Relaxed point defects in BiPr7O8I8 (P4mm)

Each is one defect in a periodic cell, named by the atoms that it adds and removes. Nearby atoms may have rearranged, and its site needn't be the most stable one. Unless it was free, the lattice is the bulk crystal's, which may come from another functional.

O in place of one Bi atom (BiI16O17Pr14, charge -4, atomic moments summing to 0.8 μB), relaxed in r2SCAN+rVV10:
48
Lattice="-8.183 -8.183 0 8.183 -8.183 0 0 -8.183 9.2128" pbc="T T T"
O -2.026 -12.239 0.112
O 2.033 -12.241 0.112
O -4.076 -10.273 0.091
O 4.076 -10.269 0.088
O 0.004 -10.163 0.118
O -2.009 -8.198 0.115
O 2.014 -8.198 0.115
O -4.071 -6.157 0.102
O 0.004 -6.218 0.096
O 4.073 -6.159 0.102
O -2.054 -4.169 0.102
O 2.062 -4.167 0.102
O 0.005 -14.145 0.232
Pr -4.191 -8.201 1.241
Bi 0.004 -8.182 1.192
Pr 4.19 -8.2 1.243
Pr -4.077 -12.317 1.27
Pr 4.079 -12.317 1.267
Pr 0.003 -4.086 1.275
Pr 0.003 -12.277 1.364
I -2.107 -14.316 3.139
I 2.115 -14.319 3.139
I -6.126 -10.273 3.069
I 6.132 -10.273 3.068
I -2.127 -10.26 3.151
I 2.136 -10.285 3.151
I -2.045 -6.155 3.193
I 2.049 -6.141 3.192
I 0.002 -8.857 5.905
I 0 -20.094 6.182
I -4.042 -16.405 6.197
I 4.049 -16.403 6.203
I -0.002 -12.505 6.195
I 0.004 -16.335 6.25
I -4.117 -12.316 6.265
I 4.115 -12.309 6.265
O -0.002 -6.597 6.745
Pr -2.055 -18.438 8.149
Pr 2.062 -18.44 8.145
Pr -2.086 -14.343 8.133
Pr 2.095 -14.341 8.13
Pr -6.349 -14.388 8.158
Pr 6.355 -14.389 8.168
Pr -1.992 -10.24 8.158
Pr 2 -10.24 8.151
O -5.988 -16.411 9.119
O 5.995 -16.414 9.13
O 0.005 -10.482 9.154

I in place of one O atom (Bi2I17O15Pr14, charge +1), loosely relaxed in r2SCAN+rVV10:
48
Lattice="-8.183 -8.183 0 8.183 -8.183 0 0 -8.183 9.2128" pbc="T T T"
O -0.076 -14.301 0.038
O -1.926 -8.18 0.032
O -0.066 -2.073 0.015
O 6.07 -8.178 0.058
I -6.187 -8.195 0.198
Bi 0.083 -8.179 1.096
Pr 0.015 -12.275 1.181
Pr 4.085 -12.295 1.159
Pr -4.099 -12.248 1.156
Pr 3.985 -8.181 1.225
Pr 0.019 -4.077 1.176
Bi -0.511 -16.333 1.474
Pr -3.65 -8.177 1.503
I -2.155 -14.27 3.113
I 2.103 -14.233 3.139
I -6.07 -10.312 3.134
I 2.078 -10.257 3.052
I 6.036 -10.274 3.126
I 2.062 -6.103 3.053
I -1.964 -10.332 3.161
I -1.953 -6.021 3.15
I -0.032 -20.394 6.085
I -4.092 -16.357 6.144
I -0.005 -16.37 6.091
I 4.126 -16.362 6.142
I -0.04 -12.344 6.073
I 4.154 -12.337 6.074
I -4.038 -12.224 6.083
I -0.018 -8.172 6.128
Pr -6.114 -14.018 7.743
Pr 2.061 -10.533 7.733
Pr -2.045 -18.409 8.018
Pr 2.06 -18.374 7.956
Pr 2.059 -14.358 7.954
Pr -2.045 -14.317 8.02
Pr 6.142 -14.296 8.032
Pr -2.036 -10.249 8.038
O 2.038 -20.42 9.125
O 2.042 -12.313 9.12
O -2.028 -20.439 9.201
O -4.037 -18.422 9.189
O 0.032 -18.358 9.199
O 4.07 -18.388 9.196
O 2.007 -16.365 9.178
O 0.032 -14.369 9.199
O -4.037 -14.312 9.197
O 4.072 -14.339 9.191
O -2.031 -12.291 9.205

I in place of one O atom (Bi2I17O15Pr14, charge +2, atomic moments summing to 0.7 μB), relaxed in r2SCAN+rVV10:
48
Lattice="-8.183 -8.183 0 8.183 -8.183 0 0 -8.183 9.2128" pbc="T T T"
O 2.04 -12.233 0.023
O 4.084 -10.179 0.01
O -4.089 -6.204 0.032
O -0.058 -14.256 0.235
O 6.175 -8.12 0.177
I -6.406 -8.682 0.703
Pr -4.081 -12.204 1.016
Bi 0.089 -8.122 0.999
Pr 0.023 -4.105 0.998
Pr 4.12 -12.253 1.192
Pr 0.01 -12.101 1.249
Pr 4.002 -8.165 1.185
Pr -3.598 -8.102 1.353
Bi -0.634 -15.78 1.788
I 6.179 -10.232 3.029
I -1.977 -10.187 3.149
I 2.112 -10.128 3.115
I 1.967 -6.105 3.116
I -1.959 -5.996 3.1
I 2.091 -14.139 3.165
I -2.472 -14 3.289
I -6.087 -10.933 3.332
I -0.063 -12.396 5.93
I 0.025 -16.43 5.994
I 4.233 -12.333 6.023
I 4.153 -16.395 6.099
I 0.023 -20.523 6.224
I -4.168 -16.335 6.188
I -4.126 -12.293 6.238
I 0.034 -8.117 6.213
Pr 2.017 -10.53 7.576
Pr 2.106 -14.359 7.838
Pr -2.021 -18.401 7.92
Pr -2.052 -14.291 7.903
Pr 2.086 -18.411 7.963
Pr 6.174 -14.298 8.036
Pr -2.032 -10.216 8.002
Pr -6.15 -14.237 8.125
O 0.013 -10.579 8.754
O 2.116 -12.329 9.005
O -3.995 -18.338 9.127
O -1.883 -16.326 9.107
O 2.029 -16.339 9.125
O 0.049 -14.359 9.056
O 4.111 -14.338 9.141
O -2.093 -12.321 9.142
O -1.985 -20.411 9.181
O 0.039 -18.313 9.174

I in place of one Pr atom (Bi2I17O16Pr13, charge +2), loosely relaxed in r2SCAN+rVV10:
48
Lattice="-8.183 -8.183 0 8.183 -8.183 0 0 -8.183 9.2128" pbc="T T T"
O 0.027 -10.173 0.016
O 4.065 -10.185 0.005
O -1.986 -8.159 0.014
O 6.146 -8.15 0.007
O 2.036 -7.96 0.001
O 0.227 -6.148 0
O -1.998 -4.121 0.003
O 0.035 -2.037 0.006
Bi 0.031 -16.339 1.055
Pr 0.028 -12.326 1.169
Pr 4.071 -12.298 1.154
Bi -0.154 -8.34 1.239
Pr -4.141 -8.159 1.166
Pr -4.021 -12.208 1.283
Pr 4.171 -8.26 1.319
Pr -0.076 -4.013 1.319
I -2.076 -14.29 3.038
I 2.079 -14.286 3.029
I -6.092 -10.263 3.035
I 2.065 -10.24 3.017
I -2.041 -6.134 3.022
I 6.11 -10.254 3.092
I -2.013 -10.194 3.059
I 2.087 -6.104 3.057
I -4.075 -12.264 6.146
I 0 -8.193 6.124
I -0.013 -20.452 6.159
I -4.082 -16.377 6.154
I -0.021 -16.401 6.185
I 4.116 -16.384 6.185
I 4.098 -12.283 6.196
I -0.015 -12.249 6.191
Pr -6.125 -14.311 7.932
Pr 6.128 -14.327 7.938
Pr 2.043 -10.242 7.937
Pr -2.063 -18.437 7.984
Pr 2.064 -18.403 7.958
Pr -2.031 -14.307 7.958
Pr -2.044 -10.229 8.002
I 2.026 -14.348 8.484
O -0.005 -22.552 9.142
O 2.032 -20.449 9.136
O -6.183 -16.374 9.14
O -4.078 -14.338 9.134
O -2.06 -20.499 9.201
O -4.131 -18.433 9.2
O 3.842 -14.337 9.207
O 2.031 -12.526 9.207

I in place of one Pr atom (Bi2I17O16Pr13, charge +4), loosely relaxed in r2SCAN+rVV10:
48
Lattice="-8.183 -8.183 0 8.183 -8.183 0 0 -8.183 9.2128" pbc="T T T"
O 4.09 -10.223 0.033
O -4.092 -9.999 0.007
O -4.092 -6.367 0.005
O 4.09 -6.143 0.035
O 2.024 -8.183 0.069
O 6.154 -8.183 0.063
I -4.095 -8.182 0.732
Bi -0.136 -16.366 1.165
Pr -4.091 -12.277 1.209
Pr 0.001 -12.277 1.169
Pr 4.093 -12.272 1.208
Bi 0.131 -8.183 1.165
Pr 0.001 -4.091 1.171
Pr 4.091 -8.184 1.253
I -2.029 -14.287 3.113
I 2.056 -14.253 3.122
I -6.13 -10.293 3.116
I -2.044 -10.301 3.112
I 2.036 -10.296 3.118
I 6.159 -10.263 3.108
I -2.051 -6.069 3.115
I 2.034 -6.08 3.118
I -0.006 -20.448 6.137
I -4.088 -16.366 6.115
I -0.006 -12.279 6.137
I 4.087 -12.25 6.149
I -0.007 -16.365 6.168
I 4.089 -16.364 6.178
I -4.094 -12.299 6.152
I 0.006 -8.184 6.162
Pr -1.975 -18.463 7.904
Pr -6.214 -14.268 7.903
Pr -1.974 -14.27 7.904
Pr 1.97 -10.281 7.905
Pr 2.073 -18.408 8.013
Pr 2.074 -14.324 8.013
Pr 6.107 -14.323 8.01
Pr -2.076 -10.225 8.009
O 0.023 -22.604 9.2
O 2.059 -20.492 9.181
O -2.056 -20.424 9.182
O -0.026 -18.308 9.203
O -5.871 -16.365 9.198
O -2.315 -16.366 9.199
O -0.026 -14.425 9.202
O -2.055 -12.308 9.181
O 2.059 -12.241 9.182
O 0.022 -10.128 9.201

I in place of one Pr atom (Bi2I17O16Pr13, charge -2), loosely relaxed in r2SCAN+rVV10:
48
Lattice="-8.183 -8.183 0 8.183 -8.183 0 0 -8.183 9.2128" pbc="T T T"
O -0.02 -10.172 0.052
O -2.001 -8.191 0.052
O 1.976 -8.177 0.056
O -0.007 -6.194 0.058
Bi -0.009 -16.363 1.056
Bi -0.013 -8.184 1.092
Pr -4.105 -12.275 1.157
Pr 0.012 -12.323 1.185
Pr -4.154 -8.159 1.18
Pr 4.127 -8.207 1.191
Pr -0.041 -4.042 1.187
I 4.092 -12.282 2.436
I -2.185 -14.193 3.062
I -6.025 -10.35 3.053
I 2.078 -10.282 3.059
I -2.047 -10.221 3.07
I -2.099 -6.119 3.062
I 2.025 -6.133 3.071
I 1.683 -14.655 3.174
I 6.486 -9.841 3.185
I -0.07 -20.442 6.092
I -4.094 -16.421 6.101
I 4.062 -16.321 6.101
I -4.104 -12.274 6.131
I 0.032 -12.286 6.105
I -0.016 -8.19 6.09
I -0.01 -16.366 6.247
I 4.071 -12.279 6.211
Pr -6.1 -14.268 8.036
Pr 6.125 -14.322 8.003
Pr -2.109 -10.278 8.045
Pr 2.031 -10.231 8
Pr 2.082 -18.46 8.078
Pr -2.042 -18.397 8.051
Pr -2.107 -14.271 8.078
Pr 2.016 -14.337 8.054
O 1.824 -20.462 9.076
O 4.084 -18.201 9.082
O -4.11 -14.528 9.076
O -1.85 -12.269 9.08
O -0.037 -22.54 9.168
O -2.035 -20.456 9.194
O -4.103 -18.391 9.193
O -6.189 -16.389 9.164
O 6.164 -16.339 9.178
O 4.075 -14.345 9.199
O 2.008 -12.277 9.199
O 0.012 -10.188 9.177

I in place of one Pr atom (Bi2I17O16Pr13, charge -4), loosely relaxed in r2SCAN+rVV10:
48
Lattice="-8.183 -8.183 0 8.183 -8.183 0 0 -8.183 9.2128" pbc="T T T"
O 0.019 -14.35 0.01
O -1.992 -12.281 0.008
O -4.092 -10.178 0.005
O -0.006 -10.172 0.005
O -6.161 -8.17 0.01
O 6.236 -8.172 0.027
O 0.015 -1.95 0.024
O 4.302 -6.171 0.2
O 2.018 -3.887 0.195
O 2 -8.409 0.453
O -0.224 -6.187 0.455
Bi 0.03 -16.341 1.094
Pr 4.112 -12.256 1.057
Pr -4.135 -12.321 1.155
Pr 0.034 -12.24 1.159
Pr -4.051 -8.153 1.156
Pr 0.052 -4.089 1.25
Bi 0.019 -8.171 1.253
Pr 4.096 -8.137 1.254
I 6.048 -10.314 2.919
I 2.098 -14.268 3.006
I -2.108 -10.293 2.995
I -2.001 -14.278 3.149
I -6.076 -10.207 3.138
I 2.118 -10.389 3.162
I -2.193 -6.064 3.161
I 2.103 -6.076 3.163
I -0.552 -16.954 5.742
I 4.468 -16.572 6.018
I -0.22 -11.891 6.015
I 0.056 -20.568 6.203
I -4.183 -16.306 6.196
I -4.117 -12.29 6.198
I 4.219 -12.149 6.194
I 0.105 -8.091 6.161
I 1.634 -14.721 7.136
Pr 2.024 -18.142 8.013
Pr -6.099 -14.29 8.023
Pr -1.77 -14.344 8.015
Pr 6.077 -14.323 8.043
Pr 2.051 -10.295 8.04
Pr -2.016 -10.201 8.037
Pr -2.056 -18.432 8.058
O -4.016 -14.33 9.147
O 2.04 -20.388 9.15
O 4.095 -18.347 9.152
O -1.984 -16.377 9.211
O -1.976 -12.269 9.151

I in place of one Pr atom (Bi2I17O16Pr13, charge +1, atomic moments summing to 0.8 μB), loosely relaxed in r2SCAN+rVV10:
48
Lattice="-8.183 -8.183 0 8.183 -8.183 0 0 -8.183 9.2128" pbc="T T T"
O 0.011 -10.188 0.016
O -2.001 -8.176 0.014
O 6.171 -8.171 0.002
O 2.018 -8.134 0.013
O 0.056 -6.165 0.013
O 4.039 -6.159 0.009
O 2.027 -4.15 0.008
O 0.015 -2.013 0.004
Bi 0.023 -16.346 1.059
Pr 4.074 -12.297 1.149
Pr 0.025 -12.318 1.17
Bi -0.14 -8.326 1.209
Pr -4.131 -8.163 1.169
Pr -4.02 -12.209 1.255
Pr 4.178 -8.261 1.282
Pr -0.075 -4.008 1.281
I -2.05 -14.282 3.043
I 2.083 -14.284 3.036
I 2.072 -10.262 3.021
I -6.086 -10.249 3.039
I -2.059 -6.117 3.021
I 6.104 -10.266 3.083
I -2.034 -10.22 3.05
I 2.082 -6.099 3.062
I 0 -20.464 6.133
I -4.093 -16.364 6.13
I -4.09 -12.275 6.115
I 0.01 -8.178 6.1
I -0.023 -16.395 6.16
I 4.107 -16.382 6.17
I -0.02 -12.259 6.172
I 4.096 -12.278 6.171
Pr 2.045 -10.243 7.95
Pr -2.06 -18.432 7.975
Pr 2.058 -18.407 7.958
Pr -6.127 -14.316 7.95
Pr -2.036 -14.312 7.96
Pr 6.129 -14.325 7.95
Pr -2.045 -10.232 7.983
I 2.025 -14.346 8.686
O 2.031 -20.453 9.146
O -4.082 -14.34 9.146
O -0.002 -22.553 9.158
O -2.037 -20.478 9.203
O -4.11 -18.41 9.204
O 4.08 -18.388 9.21
O -6.183 -16.373 9.157
O -2.018 -12.289 9.209

I in place of one Pr atom (Bi2I17O16Pr13, charge +3, atomic moments summing to 0.7 μB), loosely relaxed in r2SCAN+rVV10:
48
Lattice="-8.183 -8.183 0 8.183 -8.183 0 0 -8.183 9.2128" pbc="T T T"
O 4.09 -10.225 0.042
O -4.093 -10.005 0.012
O -4.093 -6.361 0.009
O 4.091 -6.139 0.049
O 2.026 -8.183 0.069
O 6.154 -8.182 0.066
I -4.095 -8.182 0.746
Bi -0.138 -16.365 1.183
Pr -4.093 -12.274 1.229
Pr 0.001 -12.276 1.188
Pr 4.091 -12.275 1.223
Bi 0.137 -8.182 1.185
Pr 0 -4.09 1.188
Pr 4.089 -8.184 1.26
I -2.042 -14.294 3.08
I 2.063 -14.285 3.068
I -6.118 -10.269 3.066
I -2.061 -10.272 3.069
I 2.043 -10.276 3.08
I 6.143 -10.251 3.081
I -2.063 -6.097 3.067
I 2.043 -6.095 3.079
I 0.001 -20.451 6.143
I -4.092 -16.368 6.127
I -0.002 -12.279 6.144
I -0.012 -16.366 6.158
I 4.088 -16.372 6.182
I -4.096 -12.309 6.169
I 4.085 -12.24 6.167
I 0.013 -8.184 6.155
Pr -1.978 -18.463 7.917
Pr -6.207 -14.27 7.914
Pr -1.977 -14.27 7.918
Pr 1.977 -10.28 7.914
Pr 2.078 -18.407 8.019
Pr 2.082 -14.324 8.02
Pr 6.102 -14.322 8.02
Pr -2.078 -10.224 8.019
O 0.021 -22.6 9.204
O 2.057 -20.491 9.187
O -2.056 -20.424 9.193
O -0.023 -18.311 9.206
O -5.871 -16.366 9.196
O -2.317 -16.367 9.196
O -0.021 -14.42 9.205
O -2.054 -12.306 9.188
O 2.059 -12.24 9.19
O 0.022 -10.13 9.203

I in place of one Pr atom (Bi2I17O16Pr13, charge -1, atomic moments summing to 0.7 μB), loosely relaxed in r2SCAN+rVV10:
48
Lattice="-8.183 -8.183 0 8.183 -8.183 0 0 -8.183 9.2128" pbc="T T T"
O -0.021 -10.166 0.022
O -1.996 -8.192 0.026
O 1.971 -8.176 0.026
O -0.004 -6.2 0.032
Bi -0.012 -16.362 1.054
Bi -0.012 -8.185 1.063
Pr -4.104 -12.274 1.15
Pr -0.01 -12.299 1.166
Pr -4.131 -8.18 1.168
Pr 4.103 -8.186 1.171
Pr -0.014 -4.066 1.173
I 4.096 -12.28 2.467
I -2.139 -14.233 3.048
I -6.062 -10.315 3.046
I 1.844 -14.482 3.139
I 2.064 -10.27 3.073
I -2.066 -10.249 3.069
I -2.083 -6.13 3.083
I 2.046 -6.117 3.066
I 6.317 -10.022 3.158
I -0.049 -20.456 6.109
I -4.113 -16.391 6.122
I 4.075 -16.335 6.119
I -4.103 -12.281 6.135
I 0.01 -12.272 6.128
I -0.011 -8.191 6.107
I -0.019 -16.36 6.18
I 4.071 -12.279 6.264
Pr -2.046 -18.397 8.018
Pr 2.019 -14.333 8.021
Pr 6.128 -14.327 7.998
Pr 2.026 -10.224 8.001
Pr 2.092 -18.469 8.069
Pr -6.093 -14.262 8.055
Pr -2.115 -14.262 8.075
Pr -2.116 -10.286 8.063
O 1.834 -20.46 9.105
O 4.081 -18.212 9.112
O -4.108 -14.52 9.108
O -1.858 -12.271 9.116
O -0.031 -22.562 9.193
O -2.041 -20.456 9.181
O -4.104 -18.393 9.185
O -6.211 -16.381 9.196
O 6.184 -16.347 9.201
O 4.077 -14.339 9.187
O 2.014 -12.275 9.19
O 0.005 -10.165 9.206

I in place of one Pr atom (Bi2I17O16Pr13, charge -3, atomic moments summing to 0.7 μB), relaxed in r2SCAN+rVV10:
48
Lattice="-8.183 -8.183 0 8.183 -8.183 0 0 -8.183 9.2128" pbc="T T T"
O 0.011 -14.358 0.02
O -2.006 -12.287 0.001
O -0.01 -10.225 0.009
O 4.095 -10.215 0.02
O -6.154 -8.182 0.011
O 0.01 -1.956 0.036
O 6.216 -8.173 0.058
O 2.006 -3.914 0.13
O 4.261 -6.172 0.151
O 1.979 -8.369 0.264
O -0.2 -6.186 0.352
Bi 0.023 -16.351 1.11
Pr -4.148 -12.325 1.13
Pr 0.001 -12.266 1.195
Pr 4.123 -12.277 1.163
Pr -4.044 -8.184 1.157
Bi 0.037 -8.163 1.18
Pr 4.047 -8.13 1.222
Pr 0.06 -4.106 1.241
I 2.101 -14.297 3.013
I -2.116 -10.274 2.972
I 6.104 -10.262 3.037
I -2.011 -14.282 3.148
I 2.11 -10.347 3.14
I -6.067 -10.242 3.106
I 2.091 -6.102 3.137
I -2.156 -6.093 3.164
I -0.202 -16.777 5.885
I -0.31 -11.797 5.974
I 4.388 -16.604 6.09
I 0.028 -20.512 6.195
I -4.084 -16.338 6.185
I -4.148 -12.322 6.2
I 4.192 -12.175 6.176
I 0.099 -8.051 6.164
I 1.635 -14.493 6.998
Pr -6.102 -14.309 8.047
Pr -1.878 -14.299 8.045
Pr 6.079 -14.334 8.046
Pr 2.037 -10.282 8.025
Pr -2.044 -18.444 8.051
Pr 2.056 -18.334 8.067
Pr -2.037 -10.202 8.088
O 2.049 -20.439 9.211
O -4.086 -18.377 9.186
O -1.981 -16.385 9.178
O -4.018 -14.329 9.178
O -1.998 -12.263 9.21

I in place of one Bi atom (BiI17O16Pr14, charge +2), loosely relaxed in r2SCAN+rVV10:
48
Lattice="-8.183 -8.183 0 8.183 -8.183 0 0 -8.183 9.2128" pbc="T T T"
O -0.009 -14.562 0.03
O -6.385 -8.192 0.03
O 6.366 -8.192 0.031
O -0.009 -1.816 0.029
O -0.008 -10.196 0.068
O -2.014 -8.191 0.068
O 1.996 -8.191 0.066
O -0.007 -6.186 0.068
I -0.013 -16.374 0.816
Pr -4.099 -12.285 1.206
Pr 4.083 -12.282 1.207
Bi -0.009 -8.192 1.164
Pr -0.009 -12.252 1.28
Pr -4.07 -8.189 1.282
Pr 4.047 -8.19 1.284
Pr -0.008 -4.134 1.281
I -2.032 -14.336 3.03
I 2.029 -14.323 3.034
I -6.154 -10.235 3.024
I 6.15 -10.223 3.035
I -2.093 -10.272 3.095
I 2.073 -10.281 3.087
I -2.084 -6.108 3.085
I 2.075 -6.104 3.089
I -4.107 -12.29 6.135
I 4.079 -12.283 6.135
I -0.009 -8.192 6.142
I -0.007 -20.471 6.178
I -4.115 -16.373 6.185
I -0.011 -16.377 6.159
I 4.092 -16.371 6.194
I -0.01 -12.274 6.188
Pr -2.117 -10.301 7.95
Pr -6.086 -14.267 7.954
Pr 6.071 -14.264 7.952
Pr 2.101 -10.299 7.95
Pr -2.037 -18.403 8.054
Pr 2.022 -18.404 8.05
Pr -2.037 -14.345 8.053
Pr 2.022 -14.343 8.051
O -2.007 -20.49 9.209
O 1.993 -20.488 9.209
O -4.126 -18.372 9.211
O 4.108 -18.371 9.209
O -4.125 -14.375 9.208
O 4.109 -14.377 9.207
O -2.006 -12.258 9.209
O 1.993 -12.258 9.21

I in place of one Bi atom (BiI17O16Pr14, charge -2), loosely relaxed in r2SCAN+rVV10:
48
Lattice="-8.183 -8.183 0 8.183 -8.183 0 0 -8.183 9.2128" pbc="T T T"
O 4.059 -10.236 0.016
O 1.981 -8.198 0.013
O -4.063 -6.098 0.032
O 4.014 -6.125 0.024
O -0.022 -6.169 0.083
O -1.981 -4.057 0.079
O 1.959 -4.067 0.051
O 0.017 -1.917 0.242
Pr -0.027 -12.312 1.118
Pr -4.173 -8.203 1.135
Bi -0.029 -8.228 1.101
Pr -4.1 -12.284 1.189
Pr 4.069 -12.271 1.206
Pr 4.095 -8.179 1.217
Pr 0 -4.095 1.346
I 0.25 -16.625 1.554
I -2.011 -10.219 3.026
I 1.949 -14.331 3.059
I -2.161 -14.215 3.06
I 2.009 -10.315 3.053
I -2.144 -6.181 3.081
I 1.98 -6.225 3.088
I 5.918 -10.427 3.166
I -5.781 -10.622 3.325
I -3.985 -16.37 6.027
I -0.037 -20.391 6.06
I 4.034 -16.373 6.133
I 0.002 -16.334 6.133
I -0.034 -8.222 6.127
I -4.021 -12.269 6.228
I -0.034 -12.251 6.214
I 4.01 -12.316 6.17
Pr -2.079 -18.424 7.989
Pr 2.054 -18.419 8.014
Pr 6.145 -14.351 8.042
Pr -6.154 -14.296 7.959
Pr 2.058 -10.207 8.002
Pr -2.057 -14.287 8.09
Pr 2.016 -14.302 8.083
Pr -2.055 -10.157 8.128
O -5.785 -16.347 8.776
O 0.007 -22.253 8.938
O 5.901 -16.346 9.083
O -2.086 -20.424 9.177
O 2.061 -20.415 9.202
O -4.097 -18.45 9.186
O -0.02 -18.37 9.161
O -2.042 -16.38 9.206

I in place of one Bi atom (BiI17O16Pr14, charge -4), loosely relaxed in r2SCAN+rVV10:
48
Lattice="-8.183 -8.183 0 8.183 -8.183 0 0 -8.183 9.2128" pbc="T T T"
O 2.049 -12.242 0
O 4.104 -10.237 0.045
O -4.058 -6.135 -0.001
O -2.055 -4.078 0.044
O 2.064 -8.176 0.058
O 0.008 -6.121 0.061
O 4.114 -6.12 0.067
O 2.064 -4.065 0.065
Bi 0.025 -8.156 1.129
Pr -0.009 -12.318 1.172
Pr 4.073 -12.29 1.204
Pr -4.063 -12.244 1.197
Pr -4.139 -8.191 1.172
Pr 4.34 -8.196 1.217
Pr -0.015 -3.836 1.212
I -0.436 -16.801 2.008
I 2.148 -14.219 3.044
I 1.942 -10.207 3.033
I -1.969 -10.15 3.033
I -2.01 -6.254 3.04
I 2.025 -6.143 3.038
I -2.252 -13.968 3.198
I -5.785 -10.449 3.208
I 5.572 -10.802 3.488
I 3.941 -16.351 6.044
I 0.011 -12.424 6.042
I 0.034 -8.151 6.048
I 0.023 -20.372 6.093
I -4.006 -16.334 6.089
I 0.015 -16.353 6.189
I -4.103 -12.281 6.236
I 4.001 -12.377 6.275
Pr -2.044 -10.223 7.933
Pr -2.029 -18.394 8.025
Pr 6.166 -14.302 7.978
Pr 2.065 -10.199 7.975
Pr 2.089 -18.388 8.089
Pr -6.185 -14.366 8.073
Pr -2.02 -14.279 8.091
Pr 2.074 -14.291 8.151
O 0.011 -10.532 8.749
O 5.831 -16.353 8.754
O -0.026 -22.288 9.011
O -5.924 -16.391 9.009
O -2.037 -20.395 9.194
O -4.033 -18.403 9.192
O 0.011 -18.355 9.21
O -1.992 -16.356 9.209

I in place of one Bi atom (BiI17O16Pr14, charge +3, atomic moments summing to 0.7 μB), loosely relaxed in r2SCAN+rVV10:
48
Lattice="-8.183 -8.183 0 8.183 -8.183 0 0 -8.183 9.2128" pbc="T T T"
O -0.01 -14.564 0.023
O -6.38 -8.192 0.029
O 6.359 -8.191 0.028
O -0.01 -1.818 0.021
O -0.007 -10.193 0.065
O -2.012 -8.191 0.069
O 1.994 -8.191 0.071
O -0.007 -6.188 0.067
I -0.013 -16.376 0.781
Pr -4.098 -12.28 1.173
Pr 4.083 -12.284 1.174
Bi -0.009 -8.192 1.153
Pr -0.007 -12.25 1.26
Pr -4.064 -8.189 1.265
Pr 4.044 -8.191 1.266
Pr -0.008 -4.133 1.262
I -2.03 -14.354 3.083
I 2.019 -14.328 3.091
I -2.098 -10.305 3.119
I 2.093 -10.312 3.112
I -6.159 -10.234 3.078
I 6.156 -10.215 3.081
I -2.091 -6.08 3.116
I 2.093 -6.062 3.119
I -4.106 -12.286 6.128
I 4.082 -12.276 6.126
I -0.012 -8.189 6.139
I -0.011 -20.468 6.194
I -4.107 -16.372 6.187
I -0.015 -16.384 6.183
I 4.092 -16.378 6.181
I -0.017 -12.273 6.197
Pr -6.084 -14.266 7.934
Pr 6.064 -14.264 7.931
Pr -2.119 -10.301 7.931
Pr 2.1 -10.3 7.932
Pr -2.037 -18.404 8.042
Pr 2.02 -18.402 8.038
Pr -2.035 -14.344 8.042
Pr 2.021 -14.344 8.039
O -2.007 -20.494 9.208
O 1.993 -20.49 9.205
O -4.127 -18.37 9.208
O 4.107 -18.372 9.208
O -4.126 -14.376 9.206
O 4.108 -14.376 9.211
O -2.008 -12.254 9.208
O 1.993 -12.256 9.208

I in place of one Bi atom (BiI17O16Pr14, charge +1, atomic moments summing to 0.8 μB), relaxed in r2SCAN+rVV10:
48
Lattice="-8.183 -8.183 0 8.183 -8.183 0 0 -8.183 9.2128" pbc="T T T"
O -0.007 -14.391 0.023
O -2.026 -12.287 0.007
O 2.013 -12.288 0.008
O -4.105 -10.21 0.007
O 4.088 -10.21 0.007
O -6.213 -8.192 0.024
O 6.192 -8.191 0.023
O -4.105 -6.172 0.007
O 4.089 -6.171 0.007
O -2.025 -4.095 0.007
O 2.013 -4.094 0.007
O -0.007 -1.988 0.023
O -0.007 -10.196 0.059
O -2.012 -8.191 0.059
O 1.996 -8.192 0.059
O -0.007 -6.186 0.06
I -0.01 -16.375 0.588
Pr -4.099 -12.282 1.237
Pr 4.084 -12.282 1.236
Bi -0.008 -8.192 1.16
Pr -0.008 -12.26 1.278
Pr -4.078 -8.191 1.278
Pr 4.059 -8.191 1.278
Pr -0.007 -4.122 1.279
I -2.066 -14.31 3.038
I 2.055 -14.305 3.044
I -6.128 -10.254 3.04
I 6.115 -10.252 3.044
I -2.081 -10.262 3.101
I 2.068 -10.273 3.089
I -2.074 -6.114 3.095
I 2.059 -6.115 3.093
I -4.104 -12.281 6.135
I 4.083 -12.281 6.135
I -0.015 -8.195 6.136
I -0.011 -20.451 6.176
I -4.094 -16.374 6.174
I -0.008 -16.377 6.159
I 4.069 -16.374 6.179
I -0.011 -12.293 6.178
Pr -6.073 -14.256 7.981
Pr 6.058 -14.255 7.982
Pr -2.126 -10.309 7.982
Pr 2.111 -10.309 7.98
Pr -2.039 -18.407 8.058
Pr 2.026 -18.408 8.056
Pr -2.04 -14.341 8.058
Pr 2.026 -14.34 8.057

I in place of one Bi atom (BiI17O16Pr14, charge -1, atomic moments summing to 0.8 μB), loosely relaxed in r2SCAN+rVV10:
48
Lattice="-8.183 -8.183 0 8.183 -8.183 0 0 -8.183 9.2128" pbc="T T T"
O -4.043 -6.124 0.016
O 4.031 -6.13 0.022
O -0.008 -6.168 0.074
O -1.984 -4.054 0.054
O 1.968 -4.054 0.052
O -0.009 -1.894 0.24
Pr -0.009 -12.293 1.122
Bi -0.012 -8.226 1.094
Pr -4.092 -12.28 1.193
Pr 4.072 -12.283 1.196
Pr -4.08 -8.194 1.184
Pr 4.057 -8.195 1.202
Pr -0.009 -4.127 1.337
I -0.024 -16.59 1.42
I -2.022 -14.356 3.025
I 2.03 -14.33 3.021
I 2.024 -10.296 3.046
I -2.038 -10.294 3.058
I -2.084 -6.18 3.087
I 2.073 -6.171 3.099
I -5.952 -10.389 3.154
I 5.898 -10.433 3.168
I -0.018 -20.396 6.076
I -4.06 -16.362 6.115
I 4.047 -16.367 6.135
I 0.002 -16.324 6.115
I -4.036 -12.309 6.175
I 4.02 -12.316 6.185
I -0.008 -12.235 6.211
I -0.009 -8.212 6.161
Pr -2.061 -18.427 7.983
Pr 2.047 -18.429 7.986
Pr -6.156 -14.335 8.032
Pr 6.144 -14.336 8.038
Pr -2.039 -14.292 8.063
Pr 2.026 -14.295 8.067
Pr -2.093 -10.193 8.062
Pr 2.078 -10.19 8.053
O -0.007 -22.255 8.96
O -5.941 -16.376 9.077
O 5.945 -16.379 9.112
O -2.085 -20.426 9.185
O 2.069 -20.426 9.186
O -4.072 -18.431 9.199
O -0.008 -18.37 9.166
O 4.055 -18.424 9.207
O -1.997 -16.378 9.199
O 1.979 -16.379 9.208
